Relaxed point defects in Al2MgNaSbTe3 (Cm)

Each is one defect in a periodic cell, named by the atoms that it adds and removes. Nearby atoms may have rearranged, and its site needn't be the most stable one. Unless it was free, the lattice is the bulk crystal's, which may come from another functional.

One Te vacancy (Al12Mg6Na6Sb6Te17, charge +2), relaxed in r2SCAN+rVV10:
47
Lattice="6.3109 -6.5637 7.9951 6.3109 6.5637 7.9951 -8.5956 -6.5637 7.8899" pbc="T T T"
Mg -0.709 -2.246 3.814
Te -0.099 -4.375 5.447
Na 2.357 0.003 5.786
Na 2.837 -4.358 5.921
Te -3.628 -4.199 7.549
Te 3.707 -2.087 7.576
Te 3.693 2.095 7.583
Al -8.525 -6.565 7.924
Al -1.022 -4.39 7.918
Al -0.518 -0.001 8.083
Sb -0.348 -6.565 9.312
Sb 6.906 0.004 9.304
Sb 7.09 -4.363 9.371
Sb -0.286 -2.254 9.371
Sb 7.089 4.363 9.373
Al -5.19 -4.373 9.612
Al 2.295 -6.564 9.694
Al 2.344 -2.176 9.76
Al 2.336 2.183 9.769
Te -4.652 -6.563 11.078
Te 2.871 -8.744 11.167
Te 2.876 -4.378 11.157
Te 2.815 0.001 11.249
Mg -1.899 -6.566 11.725
Mg 5.605 -4.312 11.81
Mg -1.745 -2.127 11.829
Mg 5.541 0.002 11.869
Te -1.343 -8.732 13.382
Te -1.371 -4.389 13.376
Te 6.217 -2.181 13.444
Te 5.452 -6.561 13.538
Te -1.226 0.002 13.471
Na 1.601 -8.584 13.878
Na 1.572 -4.518 13.852
Na 9.157 -2.203 13.903
Na 1.703 0 14.037
Te 2.679 -2.368 15.543
Te 10.116 0 15.599
Al -2.302 -8.803 15.843
Al -2.315 -4.32 15.844
Al 5.287 -2.175 15.913
Sb 6.019 -4.312 17.366
Al 1.121 -2.191 17.609
Al 0.683 -6.557 18.191
Te 1.814 -8.719 19.032
Te 1.811 -4.399 19.049
Mg 4.568 -4.427 19.83

One Te vacancy (Al12Mg6Na6Sb6Te17, charge -2), loosely relaxed in r2SCAN+rVV10:
47
Lattice="6.3109 -6.5637 7.9951 6.3109 6.5637 7.9951 -8.5956 -6.5637 7.8899" pbc="T T T"
Mg -0.737 -2.121 3.903
Te -0.11 -4.363 5.471
Na 2.921 -4.419 5.715
Na 2.224 -0.003 6.089
Te -3.684 -4.367 7.48
Te 3.769 -2.196 7.575
Te 3.767 2.192 7.575
Al 6.306 -6.56 8.033
Al -1.063 -4.365 7.971
Al 6.378 -2.092 8.087
Al 6.375 2.101 8.086
Sb -0.411 -6.561 9.366
Sb 7.074 -4.379 9.399
Sb -0.332 -2.209 9.351
Sb 7.31 0.005 9.429
Sb 7.076 4.385 9.397
Al -5.167 -4.376 9.647
Al 2.278 -2.209 9.707
Al 2.279 2.211 9.707
Al 2.226 -6.561 9.82
Te 2.896 0.001 11.139
Te 2.818 -8.753 11.248
Te -4.671 -6.558 11.2
Te 2.817 -4.372 11.25
Mg -1.835 -2.291 11.755
Mg 5.69 0.001 11.76
Mg -1.875 -6.562 11.874
Mg 5.572 -4.44 11.9
Te -1.542 0.004 13.363
Te -1.203 -8.737 13.492
Te -1.212 -4.383 13.49
Te 6.202 -2.197 13.468
Te 5.468 -6.563 13.711
Na 9.236 -2.151 13.709
Na 1.435 0.002 13.773
Na 1.82 -8.304 14.171
Na 1.801 -4.822 14.169
Te 2.626 -2.198 15.473
Te 9.994 0 15.676
Al 5.247 -2.194 15.966
Al 4.588 -6.56 16.482
Al 1.779 -6.558 16.824
Sb 5.98 -4.349 17.347
Al 1.146 -2.178 17.642
Te 1.826 -8.676 18.816
Te 1.829 -4.442 18.818
Mg 4.479 -4.263 19.751

One Te vacancy (Al12Mg6Na6Sb6Te17, charge -1, atomic moments summing to 0.3 μB), relaxed in r2SCAN+rVV10:
47
Lattice="6.3109 -6.5637 7.9951 6.3109 6.5637 7.9951 -8.5956 -6.5637 7.8899" pbc="T T T"
Al 0.008 0.005 0.053
Mg -0.809 -2.175 3.861
Te -0.116 -4.356 5.463
Na 2.9 -4.407 5.787
Na 2.157 -0.006 6.072
Te -3.71 -4.358 7.498
Te 3.795 -2.154 7.567
Te 3.794 2.146 7.563
Al -1.09 -4.367 7.954
Sb -0.371 -2.18 9.318
Sb -0.43 -6.559 9.352
Sb 7.07 -4.367 9.411
Sb 7.07 4.376 9.408
Al -5.174 -4.381 9.673
Al 2.267 -2.16 9.673
Al 2.267 2.162 9.671
Al 2.202 -6.563 9.799
Te 2.953 0.001 11.135
Te 2.752 -8.794 11.209
Te -4.681 -6.561 11.223
Te 2.75 -4.333 11.21
Mg 5.776 0.005 11.738
Mg -1.787 -2.279 11.784
Mg -1.881 -6.56 11.864
Mg 5.501 -4.381 11.858
Te -1.507 0.005 13.389
Te -1.15 -8.727 13.476
Te -1.163 -4.389 13.475
Te 6.193 -2.197 13.459
Te 5.326 -6.56 13.644
Na 9.211 -2.163 13.784
Na 1.472 -0.007 13.769
Na 1.86 -8.321 14.17
Na 1.843 -4.798 14.169
Te 2.604 -2.209 15.498
Te 10.012 -0.001 15.691
Al -2.179 -8.67 15.94
Al -2.183 -4.449 15.942
Al 5.224 -2.191 15.951
Al 4.608 -6.56 16.341
Al 1.809 -6.559 17.069
Sb -1.187 -6.559 17.253
Sb 5.94 -4.379 17.315
Al 1.137 -2.179 17.67
Te 1.844 -8.7 18.907
Te 1.845 -4.423 18.91
Mg 4.526 -4.273 19.782

One Sb vacancy (Al12Mg6Na6Sb5Te18, charge +3), relaxed in r2SCAN+rVV10:
47
Lattice="6.3109 -6.5637 7.9951 6.3109 6.5637 7.9951 -8.5956 -6.5637 7.8899" pbc="T T T"
Mg -0.607 -2.199 3.771
Te -0.203 -4.405 5.397
Te -0.478 -0.001 5.453
Na 2.684 -4.366 5.985
Na 2.394 0.004 6.057
Te 3.877 -2.159 7.482
Te 3.877 2.167 7.479
Te -3.717 -4.561 7.642
Al -1.336 -3.744 7.593
Al -1.107 0.001 8.032
Sb 7.129 -4.392 9.34
Sb 7.13 4.385 9.337
Sb -0.29 -2.179 9.377
Sb 7.111 -0.004 9.387
Al 2.38 -2.183 9.554
Al 2.382 2.193 9.553
Al -5.199 -4.335 9.78
Al 3.083 -6.559 9.928
Te 2.804 0.005 11.035
Te 2.882 -8.806 11.173
Te -4.836 -6.574 11.224
Te 2.876 -4.315 11.172
Mg 5.494 0 11.708
Mg 5.697 -4.367 11.766
Mg -1.886 -2.239 11.791
Mg -2.506 -6.567 12.624
Te -1.354 -0.002 13.302
Te -1.2 -8.769 13.423
Te -1.205 -4.361 13.42
Te 6.103 -2.161 13.389
Na 1.544 -0.005 13.695
Na 1.697 -8.778 13.959
Na 1.692 -4.415 13.951
Na 8.986 -2.181 13.994
Al 4.968 -2.821 15.582
Te 2.569 -2.052 15.607
Te 10.198 0.008 15.567
Te 2.622 -6.59 15.694
Al -2.078 -0.003 15.819
Al -2.137 -8.765 15.899
Al -2.138 -4.37 15.898
Sb 6.02 -4.378 17.371
Al 1.113 -6.575 17.776
Al 1.113 -2.242 17.765
Te 1.7 -8.762 19.203
Te 1.706 -4.379 19.189
Mg 4.426 -4.326 19.786

One Sb vacancy (Al12Mg6Na6Sb5Te18, charge -3), relaxed in r2SCAN+rVV10:
47
Lattice="6.3109 -6.5637 7.9951 6.3109 6.5637 7.9951 -8.5956 -6.5637 7.8899" pbc="T T T"
Mg -0.678 -2.329 3.86
Te -0.218 -0.028 5.397
Te -0.323 -4.513 5.549
Na 2.75 -0.048 5.888
Na 2.645 -4.569 6.009
Te -3.771 -4.263 7.577
Te 3.714 -2.266 7.644
Te 3.815 2.088 7.698
Al 6.214 -6.563 8.029
Al -1.037 0.029 7.964
Al -1.253 -5.048 8.243
Sb -0.389 -2.35 9.205
Sb 7.026 -4.357 9.345
Sb 7.129 0.011 9.3
Sb 7.17 4.416 9.375
Al 1.539 -6.996 9.749
Al -5.243 -4.364 9.682
Al 2.209 -2.328 9.792
Al 2.284 2.037 9.841
Te -4.411 -6.443 11.139
Mg -1.28 -6.349 11.174
Te 2.685 -4.525 11.156
Te 2.863 -0.169 11.249
Te 2.889 -8.953 11.257
Mg -1.787 -2.155 11.7
Mg 5.428 -4.389 11.754
Mg 5.67 -0.06 11.783
Te -1.494 -8.586 13.249
Te -1.25 -4.334 13.355
Te 6.102 -2.243 13.381
Te -1.436 0.056 13.395
Na 1.44 -8.647 13.857
Na 1.723 -4.045 13.969
Na 9.026 -2.263 13.984
Na 1.541 -0.056 14.027
Te 2.641 -6.462 15.556
Al -2.254 -8.735 15.8
Al -2.157 -4.336 15.849
Te 2.995 -2.039 15.783
Te 9.906 -0.13 15.85
Al 5.833 -1.261 16.055
Sb 6.022 -4.223 17.266
Al 1.149 -6.515 17.674
Al 1.245 -2.048 17.668
Te 1.713 -8.708 19.127
Te 1.687 -4.324 19.147
Mg 4.503 -4.31 19.688

One Sb vacancy (Al12Mg6Na6Sb5Te18, charge -1), relaxed in r2SCAN+rVV10:
47
Lattice="6.3109 -6.5637 7.9951 6.3109 6.5637 7.9951 -8.5956 -6.5637 7.8899" pbc="T T T"
Mg -0.64 -2.234 3.885
Te -0.091 -4.482 5.429
Te -0.018 -0.004 5.464
Na 3.011 -0.01 5.798
Na 2.879 -4.509 5.975
Te -3.685 -4.458 7.457
Te 3.778 -2.214 7.682
Te 3.775 2.199 7.681
Al -1.107 -5.012 7.854
Al -0.976 -0.005 7.952
Te 3.334 -6.569 8.087
Al 6.021 -6.566 8.146
Sb -0.358 -2.453 9.232
Sb 7.139 -0.003 9.301
Sb 7.102 -4.407 9.363
Sb 7.101 4.403 9.365
Al -5.13 -4.49 9.599
Al 2.258 -2.248 9.81
Al 2.258 2.243 9.811
Al 1.766 -6.564 10.334
Te -4.157 -6.566 11.007
Te 2.751 -0.004 11.225
Te 2.928 -8.868 11.397
Te 2.929 -4.262 11.399
Mg -1 -6.566 11.463
Mg -1.873 -2.229 11.674
Mg 5.575 -0.005 11.721
Mg 5.672 -4.34 11.879
Te -1.395 -8.726 13.317
Te -1.403 -4.41 13.318
Te 6.218 -2.092 13.425
Te -1.898 -0.003 13.411
Na 1.124 0 13.872
Na 1.491 -8.765 13.99
Na 1.48 -4.363 13.986
Na 9.188 -2.07 13.972
Te 2.622 -2.11 15.449
Te 2.72 -6.561 15.551
Al 5.202 -1.568 15.848
Al -2.206 -8.766 15.865
Al -2.208 -4.367 15.868
Sb 5.952 -4.121 17.227
Al 1.168 -6.566 17.63
Al 1.181 -2.076 17.593
Te 1.676 -8.811 19.03
Te 1.675 -4.32 19.028
Mg 4.435 -4.341 19.669

One Na vacancy (Al12Mg6Na5Sb6Te18, charge -1), relaxed in r2SCAN+rVV10:
47
Lattice="6.3109 -6.5637 7.9951 6.3109 6.5637 7.9951 -8.5956 -6.5637 7.8899" pbc="T T T"
Mg -0.637 -2.096 3.884
Te -0.27 -4.381 5.447
Te 0.164 -0.005 5.524
Na 2.687 -4.287 5.97
Te 3.737 -2.004 7.513
Te 3.735 1.992 7.514
Te -3.7 -4.401 7.65
Al -8.575 -6.57 7.912
Al -0.973 -0.004 7.899
Al -1.085 -4.383 7.974
Al 6.3 -2.196 7.983
Al 6.299 2.184 7.982
Sb -0.314 -2.195 9.319
Sb 7.127 -0.005 9.322
Sb -0.374 -6.569 9.357
Sb 7.07 -4.373 9.366
Sb 7.069 4.361 9.365
Al 2.27 -6.568 9.743
Al 2.338 -2.187 9.663
Al 2.337 2.176 9.664
Al -5.211 -4.436 9.756
Te 2.917 -8.76 11.153
Te 2.918 -4.378 11.156
Te 2.859 -0.007 11.174
Te -4.771 -6.568 11.328
Mg -1.847 -2.197 11.743
Mg -1.984 -6.569 11.773
Mg 5.621 -0.003 11.771
Mg 5.674 -4.476 11.881
Te -1.343 -8.756 13.38
Te -1.345 -4.381 13.379
Te 6.038 -2.189 13.442
Te -1.375 -0.005 13.396
Na 1.599 -8.788 13.872
Na 1.595 -4.35 13.873
Na 1.575 -0.004 13.891
Na 8.992 -2.293 13.959
Te 2.713 -6.567 15.53
Te 2.609 -2.172 15.645
Te 10.034 -0.01 15.592
Al 5.224 -2.19 15.969
Sb 5.996 -4.377 17.315
Al 1.164 -6.569 17.628
Al 1.099 -2.136 17.752
Te 1.7 -8.746 19.122
Te 1.699 -4.391 19.122
Mg 4.463 -4.376 19.739

One Mg vacancy (Al12Mg5Na6Sb6Te18, charge -2), relaxed in r2SCAN+rVV10:
47
Lattice="6.3109 -6.5637 7.9951 6.3109 6.5637 7.9951 -8.5956 -6.5637 7.8899" pbc="T T T"
Mg -0.706 -2.156 3.819
Te -0.222 -4.371 5.428
Te -0.065 0.001 5.48
Na 2.988 0.008 5.782
Na 2.721 -4.337 5.954
Te -3.681 -4.269 7.541
Te 3.758 -2.17 7.707
Te 3.764 2.179 7.708
Al -8.496 -6.56 7.921
Al -1.07 -4.43 7.97
Al -1.054 0 7.963
Sb -0.37 -2.2 9.34
Sb 7.121 -0.001 9.321
Sb -0.425 -6.561 9.427
Sb 7.14 -4.379 9.393
Sb 7.141 4.387 9.393
Al 2.202 -6.562 9.676
Al -5.125 -4.448 9.702
Al 2.251 -2.194 9.79
Al 2.251 2.197 9.787
Te -4.279 -6.563 11.015
Te 2.837 -8.722 11.213
Te 2.836 -4.405 11.214
Te 2.855 0.002 11.238
Mg 5.604 -4.407 11.813
Mg -1.84 -2.256 11.844
Mg 5.646 0 11.766
Te -1.567 -8.606 13.335
Te -1.567 -4.521 13.337
Te 6.092 -2.194 13.422
Te -1.304 0 13.405
Na 1.335 -8.706 13.86
Na 1.333 -4.424 13.864
Na 9.034 -2.214 13.955
Na 1.627 -0.007 13.982
Te 2.652 -6.564 15.534
Te 2.634 -2.302 15.536
Te 10.116 0.007 15.623
Al -2.186 -8.791 15.836
Al -2.181 -4.334 15.839
Al 5.244 -2.13 15.963
Sb 5.942 -4.36 17.331
Al 1.148 -6.565 17.658
Al 1.188 -2.114 17.696
Te 1.718 -8.746 19.118
Te 1.72 -4.381 19.114
Mg 4.472 -4.307 19.836

One Al vacancy (Al11Mg6Na6Sb6Te18, charge -3), relaxed in r2SCAN+rVV10:
47
Lattice="6.3109 -6.5637 7.9951 6.3109 6.5637 7.9951 -8.5956 -6.5637 7.8899" pbc="T T T"
Mg -0.878 -2.282 3.753
Te -0.386 0.004 5.339
Te -0.124 -4.36 5.485
Na 2.555 0.007 5.877
Na 2.83 -4.599 6.159
Te -3.652 -4.311 7.639
Te 3.727 -2.125 7.6
Te 3.729 2.129 7.606
Te 3.839 -6.564 8.043
Al -1.021 -4.484 8.036
Sb -0.022 -6.56 9.32
Sb 7.104 -4.366 9.344
Sb -0.342 -2.158 9.254
Sb 7.101 4.371 9.346
Sb 7.08 0.003 9.355
Al -5.195 -4.343 9.705
Al 2.295 -2.171 9.8
Al 2.293 2.177 9.803
Te -4.589 -6.561 11.13
Te 2.77 -8.87 11.172
Te 2.77 -4.252 11.171
Te 2.904 0.003 11.2
Mg -1.75 -6.559 11.533
Mg 5.434 -4.274 11.747
Mg -1.794 -2.156 11.712
Mg 5.652 0.003 11.873
Te -1.419 -8.726 13.335
Te -1.416 -4.394 13.337
Te -1.206 0.006 13.357
Te 6.184 -2.198 13.481
Na 1.544 -8.813 13.815
Na 1.545 -4.308 13.815
Na 1.716 0.002 13.953
Na 9.135 -1.969 14.159
Te 2.532 -6.562 15.561
Te 2.658 -2.25 15.635
Al -2.269 0.003 15.82
Al -2.265 -8.753 15.862
Al 5.165 -6.561 15.884
Al -2.263 -4.368 15.862
Al 5.289 -2.073 16.033
Sb 5.969 -4.4 17.247
Al 1.105 -6.561 17.711
Al 1.114 -2.215 17.7
Te 1.705 -8.722 19.197
Te 1.704 -4.401 19.196
Mg 4.515 -4.398 19.704

One Al vacancy (Al11Mg6Na6Sb6Te18, charge -2, atomic moments summing to 0.6 μB), loosely relaxed in r2SCAN+rVV10:
47
Lattice="6.3109 -6.5637 7.9951 6.3109 6.5637 7.9951 -8.5956 -6.5637 7.8899" pbc="T T T"
Mg -0.8 -2.306 3.775
Te -0.403 0.005 5.33
Te -0.105 -4.391 5.494
Na 2.542 0.001 5.868
Na 2.824 -4.721 6.221
Te 3.746 -2.175 7.543
Te 3.748 2.174 7.547
Te -3.667 -4.322 7.607
Al -8.537 -6.558 7.916
Al -1.046 -4.486 8.024
Te 3.84 -6.562 8.461
Sb -0.36 -2.158 9.238
Sb -0.066 -6.56 9.319
Sb 7.124 -4.33 9.357
Sb 7.06 0.005 9.35
Sb 7.123 4.341 9.356
Al -5.17 -4.349 9.699
Al 2.278 -2.144 9.725
Al 2.277 2.147 9.727
Te 2.847 -8.91 11.106
Te -4.587 -6.561 11.126
Te 2.848 -4.215 11.101
Te 2.858 0.001 11.18
Mg -1.761 -6.557 11.548
Mg -1.818 -2.166 11.7
Mg 5.511 -4.25 11.769
Mg 5.616 0.004 11.854
Te -1.377 -8.726 13.324
Te -1.37 -4.389 13.323
Te -1.355 0.007 13.387
Te 6.202 -2.166 13.49
Na 1.588 -8.78 13.775
Na 1.593 -4.351 13.772
Na 1.602 -0.001 13.936
Na 9.129 -1.848 14.221
Te 2.522 -6.564 15.578
Te 2.641 -2.245 15.603
Al -2.239 -8.74 15.832
Al -2.236 -4.377 15.831
Al 5.149 -6.559 15.875
Al 5.261 -2.069 16.02
Sb 5.949 -4.395 17.233
Al 1.089 -6.561 17.72
Al 1.139 -2.209 17.695
Te 1.682 -8.726 19.209
Te 1.681 -4.397 19.208
Mg 4.492 -4.385 19.695

One interstitial Te atom (Al12Mg6Na6Sb6Te19, charge -2), relaxed in r2SCAN+rVV10:
49
Lattice="6.3109 -6.5637 7.9951 6.3109 6.5637 7.9951 -8.5956 -6.5637 7.8899" pbc="T T T"
Mg -0.758 -2.244 3.723
Te 2.284 2.187 4.568
Te -0.338 -4.381 5.443
Te -0.454 -0.164 5.455
Na 2.613 -0.275 5.929
Na 2.606 -4.378 5.954
Te 3.845 -2.236 7.645
Te 3.718 2.188 7.796
Al -1.173 -0.039 7.943
Te -3.678 -4.379 7.976
Al -1.082 -4.379 8.008
Al 6.293 2.189 8.049
Sb 7.145 -4.38 9.191
Sb -0.277 -6.564 9.298
Sb -0.276 -2.195 9.301
Sb 7.124 -0.003 9.32
Sb 7.124 4.378 9.323
Al 2.345 -6.539 9.755
Al 2.346 -2.217 9.752
Al 2.198 2.187 9.819
Al -5.259 -4.377 10.134
Te -4.438 -6.946 11.068
Te 2.784 -8.735 11.234
Te 2.998 -4.378 11.2
Te 2.784 -0.021 11.231
Mg -1.791 -6.638 11.708
Mg -1.79 -2.114 11.709
Mg 5.552 0.05 11.714
Mg 5.928 -4.381 11.816
Te -1.155 -8.766 13.34
Te -1.645 -4.376 13.334
Te -1.155 0.016 13.339
Te 5.847 -2.033 13.444
Na 1.311 -4.375 13.662
Na 8.916 -1.912 13.918
Na 1.749 -8.897 14.058
Na 1.749 0.143 14.054
Te 2.564 -6.431 15.431
Te 2.562 -2.322 15.431
Te 10.151 0.042 15.641
Al -2.128 -8.758 15.797
Al -2.131 0.002 15.795
Al 5.137 -2.157 15.936
Sb 5.897 -4.379 17.261
Al 1.173 -6.425 17.587
Al 1.171 -2.326 17.587
Te 1.875 -8.37 19.061
Te 1.692 -4.375 19.152
Mg 4.457 -4.375 19.728

One interstitial Te atom (Al12Mg6Na6Sb6Te19, charge -1, atomic moments summing to 0.6 μB), relaxed in r2SCAN+rVV10:
49
Lattice="6.3109 -6.5637 7.9951 6.3109 6.5637 7.9951 -8.5956 -6.5637 7.8899" pbc="T T T"
Mg -0.69 -2.203 3.741
Te 2.449 2.191 4.435
Te -0.334 -4.375 5.429
Te -0.249 -0.105 5.468
Na 2.608 -4.384 5.905
Na 2.746 -0.171 6.097
Te 3.794 -2.289 7.696
Te 3.679 2.192 7.849
Te -3.646 -4.38 7.858
Al -1.045 -4.377 7.991
Al -1.086 -0.016 7.95
Al 6.265 2.187 8.003
Sb 7.116 -4.378 9.138
Sb -0.298 -6.562 9.32
Sb -0.296 -2.192 9.321
Sb 7.107 0.012 9.279
Sb 7.105 4.362 9.277
Al 2.322 -6.529 9.826
Al 2.323 -2.227 9.826
Al -5.258 -4.383 9.918
Al 2.231 2.188 9.929
Te -4.595 -6.931 11.033
Te 2.834 -8.711 11.299
Te 2.989 -4.379 11.281
Te 2.836 -0.042 11.296
Mg -1.911 -6.612 11.677
Mg -1.911 -2.14 11.677
Mg 5.622 0.016 11.736
Mg 5.924 -4.377 11.774
Te -1.26 -8.74 13.309
Te -1.673 -4.376 13.309
Te -1.26 -0.011 13.308
Te 6.053 -2.086 13.461
Na 1.279 -4.382 13.746
Na 1.624 -8.856 14.055
Na 9.04 -2.01 14.097
Na 1.626 0.095 14.051
Te 2.647 -6.455 15.429
Te 2.644 -2.306 15.426
Te 10.105 0.097 15.693
Al -2.184 -8.741 15.778
Al -2.185 -0.013 15.775
Al 5.221 -2.176 15.946
Sb 5.95 -4.377 17.305
Al 1.15 -6.399 17.525
Al 1.148 -2.361 17.522
Te 1.716 -8.393 19.034
Te 1.693 -4.379 19.103
Mg 4.448 -4.375 19.717

One interstitial Sb atom (Al12Mg6Na6Sb7Te18, charge +1), relaxed in r2SCAN+rVV10:
49
Lattice="6.3109 -6.5637 7.9951 6.3109 6.5637 7.9951 -8.5956 -6.5637 7.8899" pbc="T T T"
Mg -0.704 -2.108 3.738
Te -0.722 -4.347 5.411
Te -0.145 0.004 5.444
Na 2.821 0.257 5.64
Na 2.313 -4.223 5.842
Te 3.724 -2.049 7.43
Te 3.733 2.313 7.583
Te -3.875 -4.708 8.011
Al -1.183 -4.382 8.026
Al 6.298 2.181 8.097
Sb -0.269 -6.59 9.232
Sb -0.379 -2.159 9.259
Sb 6.812 -4.361 9.43
Sb 7.059 -0.025 9.354
Sb 7.178 4.385 9.353
Al 2.344 -6.467 9.597
Al 2.277 -2.148 9.577
Al 2.238 2.241 9.675
Al -5.627 -3.807 9.915
Sb -3.498 -4.992 10.878
Te 2.868 -8.647 11.04
Te 2.728 -4.298 11.124
Te 2.837 0.013 11.054
Te -3.984 -7.669 11.493
Mg -1.767 -2.291 11.736
Mg 5.561 -0.046 11.775
Mg -1.189 -6.987 11.909
Mg 5.423 -4.375 11.909
Te -1.545 -4.553 13.441
Te 6.191 -2.185 13.409
Te -1.314 -0.085 13.354
Te -0.741 -9.044 13.679
Na 1.412 -4.372 13.8
Na 1.61 -0.037 13.774
Na 2.349 -9.123 13.929
Na 9.093 -1.97 13.967
Te 2.616 -6.57 15.392
Te 2.684 -2.261 15.422
Te 10.161 0.274 15.523
Al -2.277 -8.749 15.834
Al -2.164 -0.018 15.843
Al 5.198 -6.519 15.916
Al 5.272 -2.211 15.887
Sb 5.917 -4.357 17.324
Al 1.11 -6.441 17.485
Al 1.225 -2.42 17.533
Te 1.767 -8.327 19.14
Te 1.7 -4.491 19.138
Mg 4.497 -4.344 19.828

One interstitial Sb atom (Al12Mg6Na6Sb7Te18, charge +3), loosely relaxed in r2SCAN+rVV10:
49
Lattice="6.3109 -6.5637 7.9951 6.3109 6.5637 7.9951 -8.5956 -6.5637 7.8899" pbc="T T T"
Mg -0.79 -2.187 3.565
Te -0.541 -4.348 5.384
Te -0.54 -0.029 5.386
Na 2.368 -4.472 5.994
Na -2.801 -2.19 6.026
Na 2.372 0.099 5.997
Te 3.654 -2.187 7.44
Te 3.801 2.147 7.599
Te -3.841 -4.563 7.724
Al -1.105 -4.408 7.975
Al 6.152 -2.188 8.024
Al -1.105 0.032 7.976
Sb -0.349 -6.579 9.293
Sb -0.407 -2.188 9.258
Sb 7.16 4.376 9.312
Sb 7.047 -4.397 9.398
Sb 7.048 0.021 9.399
Al 2.238 -2.186 9.611
Al 2.287 -6.55 9.688
Al 2.289 2.178 9.684
Al -5.261 -4.574 9.967
Te 2.8 -4.323 11.083
Te 2.801 -0.049 11.081
Te 2.702 -8.751 11.153
Te -4.562 -6.675 11.366
Mg -1.794 -2.19 11.742
Mg -1.723 -6.543 11.778
Mg 5.481 -4.295 11.844
Mg 5.479 -0.082 11.844
Te -1.341 -4.363 13.369
Te -1.355 -0.012 13.366
Te 6.175 -2.188 13.463
Te -1.115 -8.748 13.554
Na 1.574 -4.227 13.774
Na 1.56 -0.128 13.765
Na 9.09 -2.188 13.98
Te 2.637 -2.175 15.642
Te 10.104 0.047 15.596
Te 2.471 -6.373 15.716
Al -2.212 -4.35 15.842
Al -2.218 -0.027 15.841
Al 5.235 -2.186 15.926
Sb 0.631 -8.751 15.972
Sb 5.963 -4.357 17.288
Al 1.161 -2.182 17.764
Al 1.053 -6.361 17.963
Te 1.732 -8.75 19.101
Te 1.749 -4.255 19.358
Mg 4.588 -4.39 19.773

One interstitial Sb atom (Al12Mg6Na6Sb7Te18, charge -1), relaxed in r2SCAN+rVV10:
49
Lattice="6.3109 -6.5637 7.9951 6.3109 6.5637 7.9951 -8.5956 -6.5637 7.8899" pbc="T T T"
Mg -0.656 -2.217 3.797
Te -0.141 -4.387 5.446
Te -0.375 0 5.422
Na 2.806 -4.244 5.835
Na 2.457 0.038 6.069
Te -3.638 -4.404 7.457
Te 3.702 -2.133 7.676
Te 3.748 2.138 7.702
Al -1.06 -4.403 7.943
Al -1.113 -0.019 7.982
Sb 7.073 -4.365 9.246
Sb -0.362 -2.215 9.334
Sb 7.028 -0.014 9.329
Sb 7.022 4.383 9.308
Sb -0.377 -6.562 9.378
Al -5.196 -4.237 9.516
Al 2.263 -6.572 9.665
Al 2.268 -2.185 9.794
Al 2.286 2.173 9.806
Te 2.901 -8.725 11.133
Te 2.952 -4.41 11.093
Te 2.828 -0.012 11.289
Mg 5.721 -4.36 11.746
Te -4.575 -7.977 11.769
Sb -4.469 -5.164 11.766
Mg -1.889 -2.333 11.777
Mg 5.622 -0.007 11.816
Mg -1.913 -6.41 11.863
Te -1.524 0.012 13.284
Te -1.175 -8.697 13.443
Te 6.087 -2.197 13.464
Te -0.969 -4.296 13.552
Na 1.712 -8.786 13.806
Na 1.963 -4.214 13.839
Na 9.058 -2.391 13.803
Na 1.355 -0.026 13.919
Te 2.635 -6.556 15.426
Te 9.99 -0.038 15.5
Te 2.647 -2.054 15.65
Al -2.279 -8.74 15.831
Al -2.232 -4.376 15.86
Al 5.25 -2.186 15.995
Sb 5.963 -4.39 17.334
Al 1.063 -6.626 17.448
Al 1.022 -2.498 17.597
Te 1.715 -8.584 19.004
Te 1.69 -4.673 19.011
Mg 4.398 -4.238 19.749
Al 4.003 -6.559 23.798

One interstitial Sb atom (Al12Mg6Na6Sb7Te18, charge -3), relaxed in r2SCAN+rVV10:
49
Lattice="6.3109 -6.5637 7.9951 6.3109 6.5637 7.9951 -8.5956 -6.5637 7.8899" pbc="T T T"
Mg -0.701 -2.121 3.771
Sb 2.308 2.177 4.44
Te -0.384 -4.358 5.412
Te -0.243 -0.062 5.537
Na 2.552 -4.382 5.929
Na 2.785 -0.196 6
Te 3.798 -2.283 7.675
Te 3.666 2.168 7.829
Te -3.646 -4.378 7.915
Al -1.046 -4.375 7.999
Al -1.165 -0.054 7.975
Al 6.25 2.184 8.072
Sb 7.153 -4.373 9.105
Sb -0.263 -6.545 9.319
Sb -0.282 -2.216 9.339
Sb 7.093 -0.018 9.321
Sb 7.111 4.387 9.313
Al 2.37 -6.526 9.787
Al 2.339 -2.238 9.82
Al 2.202 2.19 9.913
Al -5.236 -4.392 10.023
Te -4.488 -6.968 11.055
Te 3.035 -4.402 11.239
Te 2.838 -8.689 11.259
Te 2.78 -0.042 11.274
Mg -1.842 -6.623 11.676
Mg 5.947 -4.377 11.721
Mg -1.869 -2.141 11.684
Mg 5.56 -0.006 11.755
Te -1.188 -8.754 13.288
Te -1.207 0 13.282
Te -1.67 -4.382 13.353
Te 5.998 -2.08 13.492
Na 1.294 -4.374 13.673
Na 1.697 -8.882 14.048
Na 9.029 -2.019 14.006
Na 1.668 0.14 14.061
Te 2.566 -6.433 15.421
Te 2.583 -2.308 15.408
Te 10.12 0.067 15.632
Al -2.163 -8.755 15.753
Al -2.155 0.001 15.756
Al 5.156 -2.147 15.958
Sb 5.896 -4.378 17.295
Al 1.15 -6.422 17.572
Al 1.171 -2.347 17.566
Te 1.794 -8.371 19.058
Te 1.648 -4.384 19.138
Mg 4.407 -4.371 19.699
